Relaxed structures: P63/mmc YSF(10-10) on R3m BaTiO3(11-20)

1 cell of YSF(10-10) on 3 of BaTiO3(11-20), with [1-210] along [1-10-1]; the film is strained by +1.7% and −0.6% in the plane and +0.1% along its normal. The learned potential PET-MAD placed the film on the substrate, for up to three pairs of terminations. DFT then relaxed up to 6 Å on each side of the interface, with the rest of the substrate held and the rest of the film rigid, and the same atoms of each slab alone.

The interface (21 Ba, 24 F, 63 O, 24 S, 21 Ti and 24 Y atoms), relaxed in r2SCAN+rVV10:
177
Lattice="4.0016 0 0 0.046 16.9934 0 0 0 56" pbc="T T F"
O 1.975 4.232 7.336
O 1.99 9.896 7.336
O 2.006 15.561 7.336
Ba 3.998 5.642 8.368
Ba 4.013 11.307 8.368
Ba 4.028 16.971 8.368
O 3.96 2.667 8.511
O 3.976 8.331 8.511
O 3.991 13.996 8.511
Ti 2.004 3.031 8.591
Ti 2.02 8.695 8.591
Ti 2.035 14.36 8.591
O 1.957 1.244 9.851
O 1.973 6.909 9.851
O 1.988 12.573 9.851
O 1.97 4.158 10.002
O 1.986 9.822 10.002
O 2.001 15.487 10.002
Ti 2.058 0.079 11.309
O 3.941 5.612 11.313
Ti 2.073 5.744 11.309
O 3.956 11.277 11.313
Ti 2.089 11.408 11.309
O 3.971 16.941 11.313
Ba 4.006 2.823 11.366
Ba 4.021 8.488 11.366
Ba 4.037 14.152 11.366
O 1.961 1.338 12.73
O 1.977 7.002 12.73
O 1.992 12.666 12.73
O 1.969 4.17 12.766
O 1.984 9.834 12.766
O 2 15.499 12.766
O 3.941 2.771 14.161
Ti 2.047 2.886 14.161
Ba 4.014 5.661 14.161
O 3.957 8.436 14.161
Ti 2.062 8.551 14.161
Ba 4.03 11.325 14.161
O 3.972 14.1 14.161
Ti 2.077 14.215 14.161
Ba 4.045 16.99 14.161
O 1.961 1.338 15.592
O 1.969 4.17 15.557
O 1.977 7.002 15.592
O 1.984 9.834 15.557
O 1.992 12.666 15.592
O 2 15.499 15.557
Ti 2.039 0.054 16.988
Ba 4.007 2.829 16.988
O 3.949 5.604 16.988
Ti 2.054 5.718 16.988
Ba 4.022 8.493 16.988
O 3.964 11.268 16.988
Ti 2.07 11.383 16.988
Ba 4.037 14.157 16.988
O 3.979 16.933 16.988
O 1.961 1.338 18.384
O 1.969 4.17 18.419
O 1.977 7.002 18.384
O 1.984 9.834 18.419
O 1.992 12.666 18.384
O 2 15.499 18.419
O 3.941 2.771 19.815
Ti 2.047 2.886 19.815
Ba 4.014 5.661 19.815
O 3.957 8.436 19.815
Ti 2.062 8.551 19.815
Ba 4.03 11.325 19.815
O 3.972 14.1 19.815
Ti 2.077 14.215 19.815
Ba 4.045 16.99 19.815
O 1.965 4.138 21.206
O 1.981 6.994 21.206
O 1.981 9.844 21.192
O 1.985 12.672 21.244
O 2.002 15.475 21.225
O 1.959 1.339 21.348
O 3.943 5.58 22.619
Ti 2.07 5.733 22.627
Ba 0.023 8.463 22.609
Ti 2.087 11.349 22.59
O 3.95 11.276 22.581
Ba 0.039 14.175 22.591
Ba 0.014 2.816 22.672
O 3.959 16.933 22.731
Ti 2.062 0.093 22.768
O 1.965 7.009 23.927
O 1.982 9.853 23.974
O 1.985 4.173 24.107
O 1.979 12.593 24.075
O 1.94 1.246 24.245
O 1.986 15.562 24.174
Ba 0.031 11.285 25.337
O 3.956 14.004 25.281
Ti 2.089 14.17 25.333
O 3.951 8.481 25.444
Ti 2.065 8.57 25.388
O 3.928 2.637 25.492
Ti 2.067 2.96 25.459
Ba 4.003 5.635 25.619
Ba 0.049 16.833 25.849
F 1.971 6.999 26.49
O 1.947 9.693 26.79
O 1.944 4.007 26.921
O 1.941 14.838 27.003
F 3.174 0.665 28.182
Y 3.951 9.159 28.167
S 3.929 11.985 28.212
S 3.952 6.499 28.571
Y 1.936 13.616 28.937
Y 1.951 4.856 29.037
F 1.944 8.901 29.201
Y 3.796 0.706 30.241
S 3.948 15 30.239
S 3.953 3.374 30.262
F 3.938 9.548 30.351
F 1.818 0.675 31.041
S 1.929 12.003 31.404
S 1.919 6.386 31.509
Y 1.925 9.177 31.493
F 3.84 0.681 32.529
Y 3.929 13.406 32.548
Y 3.914 4.964 32.577
F 3.916 8.968 32.609
Y 1.887 0.685 33.761
S 1.899 3.462 33.765
F 1.91 9.181 33.765
S 1.92 14.902 33.765
F 3.888 0.684 34.923
S 3.897 6.406 34.92
Y 3.911 9.182 34.928
S 3.924 11.958 34.92
F 1.887 0.686 36.089
Y 1.898 4.934 36.088
F 1.91 9.183 36.09
Y 1.921 13.431 36.088
Y 3.888 0.685 37.252
S 3.899 3.462 37.256
F 3.911 9.181 37.256
S 3.921 14.902 37.256
F 1.887 0.684 38.414
S 1.896 6.406 38.411
Y 1.91 9.182 38.418
S 1.923 11.958 38.411
F 3.888 0.686 39.58
Y 3.899 4.934 39.578
F 3.911 9.183 39.581
Y 3.921 13.431 39.579
Y 1.887 0.685 40.743
S 1.899 3.462 40.747
F 1.91 9.181 40.747
S 1.92 14.902 40.747
F 3.888 0.684 41.905
S 3.897 6.406 41.902
Y 3.911 9.182 41.909
S 3.924 11.958 41.902
F 1.887 0.497 43.122
Y 1.898 5.007 43.079
F 1.91 8.797 43.117
Y 1.923 13.386 43.08
S 3.899 3.469 44.124
F 3.913 9.673 44.121
S 3.924 14.92 44.086
Y 3.888 0.703 44.225
Y 1.905 9.25 45.328
F 1.887 1.148 45.43
S 1.899 6.421 45.485
S 1.924 12.05 45.535
F 3.886 0.078 46.357
Y 3.902 4.706 46.485
F 3.909 9.114 46.466
Y 3.927 13.81 46.497
Y 1.892 0.665 47.634
S 1.903 3.478 47.691
S 1.928 14.906 47.819
F 3.893 0.834 48.669

The strained slab of P63/mmc YSF(10-10) alone (24 F, 24 S and 24 Y atoms), relaxed in r2SCAN+rVV10:
72
Lattice="4.0016 0 0 0.046 16.9934 0 0 0 35.84" pbc="T T F"
F 1.912 9.325 7.101
S 3.904 6.41 7.933
Y 3.912 9.157 8.136
S 3.921 11.948 8.084
F 1.885 0.614 9.313
Y 1.903 5.317 9.25
Y 1.92 13.203 9.259
F 1.91 8.579 9.405
S 3.9 3.559 10.225
F 3.912 9.618 10.339
S 3.922 14.908 10.274
Y 3.886 0.753 10.437
Y 1.91 9.196 11.54
F 1.887 1.17 11.644
S 1.919 11.958 11.613
S 1.899 6.426 11.667
F 3.887 0.298 12.643
F 3.91 9.009 12.641
Y 3.899 4.881 12.667
Y 3.921 13.499 12.666
Y 1.886 0.677 13.845
S 1.898 3.454 13.849
F 1.91 9.173 13.849
S 1.92 14.894 13.849
F 3.887 0.676 15.007
S 3.896 6.398 15.004
Y 3.91 9.174 15.011
S 3.923 11.95 15.004
F 1.887 0.678 16.173
Y 1.898 4.926 16.171
F 1.91 9.175 16.174
Y 1.92 13.422 16.172
Y 3.887 0.677 17.336
S 3.899 3.454 17.34
F 3.91 9.173 17.34
S 3.921 14.894 17.34
F 1.887 0.676 18.498
S 1.895 6.398 18.495
Y 1.909 9.174 18.502
S 1.922 11.95 18.494
F 3.887 0.678 19.664
Y 3.898 4.926 19.662
F 3.91 9.175 19.665
Y 3.921 13.422 19.663
Y 1.886 0.677 20.827
S 1.898 3.454 20.83
F 1.91 9.173 20.831
S 1.92 14.894 20.83
F 3.887 0.676 21.989
S 3.896 6.398 21.986
Y 3.91 9.174 21.993
S 3.923 11.95 21.985
F 1.887 0.489 23.206
Y 1.898 4.999 23.163
F 1.91 8.788 23.201
Y 1.923 13.378 23.164
S 3.898 3.46 24.208
F 3.912 9.665 24.205
S 3.923 14.912 24.17
Y 3.888 0.695 24.309
Y 1.905 9.242 25.412
F 1.886 1.14 25.514
S 1.899 6.413 25.569
S 1.924 12.042 25.619
F 3.886 0.07 26.441
Y 3.902 4.698 26.569
F 3.908 9.106 26.55
Y 3.926 13.802 26.581
Y 1.891 0.657 27.718
S 1.903 3.47 27.774
S 1.927 14.898 27.902
F 3.893 0.826 28.753
